Relaxed surfaces of Nb6MgHfO11 (P21/m)

Miller indices refer to the conventional cell with roughly a = 10.5 Å, b = 6.0 Å, c = 7.6 Å, beta = 89.9°. A slab's termination, or an adsorbate's site, needn't be the most stable one. Unless it was free, the lattice is the bulk crystal's, which may come from another functional.

A (100) slab (2 Hf, 2 Mg, 12 Nb and 22 O atoms), relaxed in r2SCAN:
38
Lattice="6.0969 0 0 0 7.6839 0 0 0 25.5118" pbc="T T F"
O 3.388 7.609 7.48
O 1.349 1.551 8.139
Nb 4.547 6.527 8.537
O 4.539 2.436 8.637
Nb 3.116 1.03 9.067
Nb 6.069 1.204 9.351
O 5.939 5.138 9.424
O 3.227 5.221 9.367
Hf 4.525 3.834 10.084
O 1.563 0.025 10.265
Nb 6.018 6.543 10.92
Nb 3.162 6.562 10.935
O 3.125 2.536 10.962
O 5.935 2.484 10.995
Nb 4.516 1.1 11.796
Mg 1.515 3.316 11.846
O 4.572 5.161 11.794
O 1.534 5.333 11.887
O 3.007 0.015 12.752
O 6.055 0.011 12.76
O 4.582 2.377 13.625
O 1.524 2.549 13.718
Mg 4.563 4.394 13.666
Nb 1.468 6.61 13.716
O 2.886 5.226 14.517
Nb 0.114 1.148 14.577
Nb 2.969 1.167 14.591
O 0.076 5.174 14.55
O 4.611 0.001 15.247
Hf 1.476 3.876 15.427
O 0.178 2.489 16.145
O 2.891 2.571 16.088
Nb 3.021 6.506 16.161
Nb 0.068 6.68 16.445
O 1.491 5.274 16.874
Nb 1.498 1.183 16.974
O 4.398 6.159 17.373
O 0.34 0.101 18.032

A (100) slab (2 Hf, 2 Mg, 12 Nb and 22 O atoms), relaxed in r2SCAN with the first 14 atoms held:
38
Lattice="6.0969 0 0 0 7.6839 0 0 0 24.6097" pbc="T T F"
O 3.167 2.509 10.955
O 5.978 2.509 10.955
Nb 3.151 6.539 10.957
Nb 5.994 6.539 10.957
Nb 4.573 1.128 11.779
Mg 1.524 3.31 11.831
O 4.573 5.148 11.782
O 1.524 5.301 11.898
O 0 0.013 12.756
O 3.048 0.013 12.756
O 4.573 2.409 13.613
O 1.524 2.562 13.73
Mg 4.573 4.4 13.681
Nb 1.524 6.582 13.733
O 3.263 0.023 7.771
O 5.882 0.023 7.771
Nb 4.573 6.432 8.549
O 4.573 2.419 8.588
O 1.524 2.311 8.846
Nb 0.013 1.155 9.217
Nb 3.036 1.155 9.217
O 3.225 5.146 9.39
O 5.92 5.146 9.39
Hf 4.573 3.788 10.075
O 1.524 7.64 10.214
Nb 0.055 1.136 14.557
Nb 2.993 1.136 14.557
O 0.148 5.24 14.551
O 2.9 5.24 14.551
O 4.573 7.549 15.155
Hf 1.524 3.777 15.475
O 0.113 2.532 16.089
O 2.935 2.532 16.089
Nb 3.101 6.434 16.371
Nb 6.045 6.434 16.371
Nb 1.524 0.879 16.614
O 1.524 5.206 16.928
O 4.573 6.655 17.608

A (11-1) slab (6 Hf, 6 Mg, 36 Nb and 66 O atoms), relaxed in r2SCAN with the first 40 atoms held:
114
Lattice="9.8089 0 0 -3.7694 11.5526 0 0 0 27.3194" pbc="T T F"
Mg -2.144 7.27 11.128
O 6.689 3.83 11.846
O 0.413 4.99 12.002
Nb 5.964 1.864 12.109
O 4.124 2.972 12.139
Nb 4.925 4.934 12.079
Nb 4.061 7.651 12.088
O 2.24 8.748 12.139
O 5.064 9.651 12.052
O -1.537 10.695 12.068
Nb 3.083 10.717 12.121
Nb 3.323 1.01 12.199
Nb 2.285 4.08 12.168
Nb 1.396 6.779 12.157
O 6.016 6.801 12.21
O -0.584 7.846 12.226
Nb 0.419 9.845 12.189
O 7.836 0.954 12.276
O 1.56 2.114 12.432
Mg -3.185 10.226 13.15
Nb 5.085 0.088 14.147
O 5.066 5.098 14.129
Nb 3.151 5.862 14.113
O 6.169 1.826 14.187
O 4.269 7.714 14.213
Hf 8.079 1.185 14.264
O 2.23 3.962 14.312
O 1.268 6.907 14.269
O 0.345 9.739 14.312
O 3.289 10.787 14.263
O 0.19 0.21 14.41
O 3.191 1.018 14.354
O -1.71 6.099 14.436
Hf 6.189 6.74 14.36
O -2.599 8.69 14.36
Nb 1.308 2.063 14.51
O -0.607 2.826 14.495
Nb -0.626 7.836 14.476
Mg 3.875 9.251 15.474
O 2.899 5.811 16.192
O 0.088 1.723 6.722
O 5.008 3.224 6.845
O 5.987 6.902 7.432
O 2.424 8.759 7.746
Nb 8.741 2.951 7.793
O -0.254 4.864 7.819
Nb 5.31 4.852 7.766
Nb 0.036 0.193 7.896
Nb 6.19 2.078 7.851
O -1.183 7.787 7.939
Nb 6.708 8.843 7.854
Nb 3.558 10.554 7.914
O -2.055 10.657 7.861
O 5.522 0.116 8.033
Nb 7.813 5.833 7.966
O 3.533 5.907 7.98
Nb 4.125 7.868 8.017
O 7.942 0.972 8.091
Mg 0.628 8.242 8.673
O -0.962 3.136 9.8
Nb 6.917 3.89 9.772
O 5.027 4.908 9.911
O -2.728 8.815 9.927
Nb 5.16 9.715 9.853
Hf -1.654 10.72 9.913
O -3.56 11.466 9.916
O 5.983 1.977 9.953
Hf 0.203 4.785 9.955
O -1.781 5.745 9.971
O 1.204 6.707 9.98
O 4.146 7.769 10.017
O 0.236 9.775 10.027
O 3.233 10.617 10.007
Nb 5.129 0.074 10.148
O 3.192 0.839 10.124
O 2.081 4.103 10.077
Nb 3.183 5.836 10.133
O 4.956 0.042 16.39
O 8.228 1.129 16.379
O 6.403 6.959 16.362
Nb 0.389 0.33 16.537
Nb 3.035 1.183 16.463
Nb -0.455 2.972 16.529
Nb 2.156 3.858 16.5
O 0.315 4.94 16.505
Nb -1.482 6.111 16.495
Nb 1.139 6.91 16.477
Nb -2.346 8.717 16.52
Nb 0.283 9.557 16.461
O 2.358 8.718 16.582
O 5.45 9.778 16.616
O 4.078 2.995 16.689
O 7.394 4.1 16.717
O -1.533 10.756 16.686
Mg 6.571 0.664 17.408
O 3.471 10.666 18.376
Nb 1.193 2.11 18.507
O 6.244 2.215 18.526
Nb 7.331 4.036 18.548
Nb -0.635 7.752 18.481
Hf 4.373 3.038 18.609
O 2.397 3.755 18.626
O -1.614 5.859 18.62
O 1.34 7.135 18.619
Hf 2.378 8.93 18.57
Nb 5.383 9.814 18.584
O 0.431 0.044 18.719
O 3.167 1.189 18.684
O -0.735 3.034 18.657
O -2.406 9.019 18.689
O 0.399 9.682 18.732
Mg -1.316 10.798 18.746
O 5.588 4.531 19.201
O 4.275 8.486 19.303

A (201) slab (6 Hf, 6 Mg, 36 Nb and 66 O atoms), relaxed in r2SCAN with the first 54 atoms held:
114
Lattice="6.0969 0 0 0 18.5976 0 0 0 28.2496" pbc="T T F"
O 1.524 5.395 11.847
O 4.573 11.209 11.843
Nb 3.146 0.302 11.897
Nb 6 0.302 11.897
O 4.573 8.296 11.911
Nb 0.103 9.656 11.921
Nb 2.946 9.656 11.921
O 4.573 14.504 11.881
Nb 0.097 6.874 12.01
Nb 2.951 6.874 12.01
O 1.524 11.27 12.026
Nb 3.151 16.118 11.986
Nb 5.994 16.118 11.986
O 1.524 17.477 11.996
O 4.573 1.781 12.06
O 1.524 14.565 12.063
O 4.573 5.564 12.214
Mg 4.573 12.814 13.025
Nb 1.524 8.259 13.947
Nb 4.573 17.528 13.949
Hf 4.573 2.173 14.023
O 0.183 9.86 13.956
O 2.865 9.86 13.956
O 3.167 0.536 14.05
O 5.978 0.536 14.05
O 0 6.757 14.125
O 3.048 6.757 14.125
O 0 16.056 14.125
O 3.048 16.056 14.125
Hf 1.524 11.342 14.226
O 0.119 12.979 14.2
O 2.93 12.979 14.2
O 3.232 3.654 14.293
O 5.914 3.654 14.293
Nb 4.573 5.255 14.303
Nb 1.524 14.584 14.3
Mg 1.524 0.701 15.225
O 1.524 7.951 16.036
O 4.573 2.245 16.224
Nb 3.146 6.641 16.24
Nb 6 6.641 16.24
O 1.524 11.734 16.19
O 4.573 17.548 16.186
Nb 3.151 3.859 16.329
Nb 5.994 3.859 16.329
O 1.524 5.219 16.339
O 4.573 14.635 16.254
Nb 0.103 15.995 16.264
Nb 2.946 15.995 16.264
O 1.524 2.306 16.407
O 4.573 8.119 16.403
Nb 0.097 13.212 16.353
Nb 2.951 13.212 16.353
O 1.524 17.609 16.369
O 1.524 18.368 6.815
O 4.573 1.994 7.128
Nb 0.083 0.661 7.697
Nb 2.965 0.661 7.697
O 1.524 4.707 7.651
Nb 0.047 3.326 7.793
Nb 3.002 3.326 7.793
O 4.573 18.002 7.858
O 4.573 4.647 7.974
Nb 1.524 1.936 9.681
O 0.035 0.364 9.764
O 3.014 0.364 9.764
O 0.111 3.613 9.814
O 2.937 3.613 9.814
Hf 1.524 5.143 9.82
O 0.016 9.753 9.769
O 3.033 9.753 9.769
O 3.246 12.698 9.826
O 5.899 12.698 9.826
Mg 4.573 5.097 9.923
O 0.076 6.595 9.908
O 2.973 6.595 9.908
Nb 4.573 11.017 9.894
Hf 4.573 14.232 9.898
O 3.254 15.831 9.915
O 5.892 15.831 9.915
Nb 1.524 8.327 9.962
Nb 4.573 17.453 9.97
Mg 1.524 12.921 10.827
O 1.524 1.617 11.77
O 4.573 11.898 16.479
Mg 4.573 0.594 17.422
Nb 4.573 5.187 18.288
O 3.124 6.92 18.342
O 6.021 6.92 18.342
Mg 1.524 8.417 18.327
Nb 1.524 14.66 18.28
O 0.205 16.281 18.335
O 2.843 16.281 18.335
O 0.197 0.817 18.424
O 2.851 0.817 18.424
Nb 1.524 2.498 18.356
Hf 4.573 8.372 18.429
O 3.16 9.901 18.435
O 5.985 9.901 18.435
Hf 1.524 17.881 18.352
O 3.064 3.762 18.48
O 6.081 3.762 18.48
O 3.083 13.151 18.485
O 6.062 13.151 18.485
Nb 4.573 11.578 18.569
O 1.524 8.868 20.276
O 1.524 14.11 20.392
Nb 3.095 10.188 20.457
Nb 6.05 10.188 20.457
O 4.573 8.808 20.598
Nb 3.132 12.853 20.553
Nb 6.014 12.853 20.553
O 1.524 11.521 21.122
O 4.573 13.744 21.435

A (101) slab (4 Hf, 4 Mg, 24 Nb and 44 O atoms), relaxed in r2SCAN with the first 27 atoms held:
76
Lattice="6.0969 0 0 0 13.0055 0 0 0 27.2441" pbc="T T F"
O 4.573 4.095 11.403
O 1.524 4.091 11.595
O 0.183 12.03 11.809
O 2.865 12.03 11.809
Mg 4.573 2.119 11.917
Nb 3.151 5.581 12.041
Nb 5.994 5.581 12.041
O 1.524 6.859 12.505
Hf 1.524 0.331 12.558
Nb 3.146 8.233 12.886
Nb 6 8.233 12.886
O 0.119 1.883 13.079
O 2.93 1.883 13.079
O 1.524 9.536 13.131
O 4.573 9.572 13.534
Nb 1.524 3.362 13.711
O 0 4.809 14.037
O 3.048 4.809 14.037
Nb 4.573 6.255 14.363
O 1.524 0.045 14.54
O 4.573 0.082 14.942
O 3.167 7.734 14.994
O 5.978 7.734 14.994
Nb 0.097 1.384 15.187
Nb 2.951 1.384 15.187
Hf 4.573 9.286 15.515
O 4.573 2.758 15.569
O 1.524 10.031 7.65
Nb 1.524 12.092 7.682
O 0.047 0.538 7.783
O 3.002 0.538 7.783
Nb 4.573 1.478 8.439
O 4.573 8.625 8.632
O 3.244 3.124 8.908
O 5.901 3.124 8.908
Nb 0.042 9.873 9.005
Nb 3.007 9.873 9.005
Hf 4.573 4.518 9.447
O 4.573 11.097 9.746
Nb 0.018 12.583 9.766
Nb 3.03 12.583 9.766
Mg 1.524 2.95 9.902
O 3.247 6.031 10.009
O 5.898 6.031 10.009
O 4.573 1.039 10.403
O 1.524 0.986 10.469
Nb 4.573 7.52 10.608
O 3.08 9.03 10.949
O 6.065 9.03 10.949
Nb 1.524 10.526 11.294
Nb 0.094 4.023 16.065
Nb 2.954 4.023 16.065
Mg 1.524 7.481 16.143
O 3.221 10.645 16.195
O 5.925 10.645 16.195
O 4.573 5.519 16.394
O 1.524 5.532 16.587
Nb 4.573 12.134 16.832
O 3.076 0.588 17.22
O 6.07 0.588 17.22
Nb 1.524 2.103 17.498
O 1.524 8.857 17.521
O 4.573 8.698 17.627
O 0.216 3.563 18.003
O 2.832 3.563 18.003
Mg 4.573 6.614 18.118
Nb 3.087 10.101 18.092
Nb 6.058 10.101 18.092
Hf 1.524 5.304 18.685
O 0.083 6.44 19.041
O 2.966 6.44 19.041
O 1.524 11.181 19.104
Nb 3.12 12.635 19.1
Nb 6.025 12.635 19.1
O 1.524 0.871 19.319
O 4.573 0.113 20.236
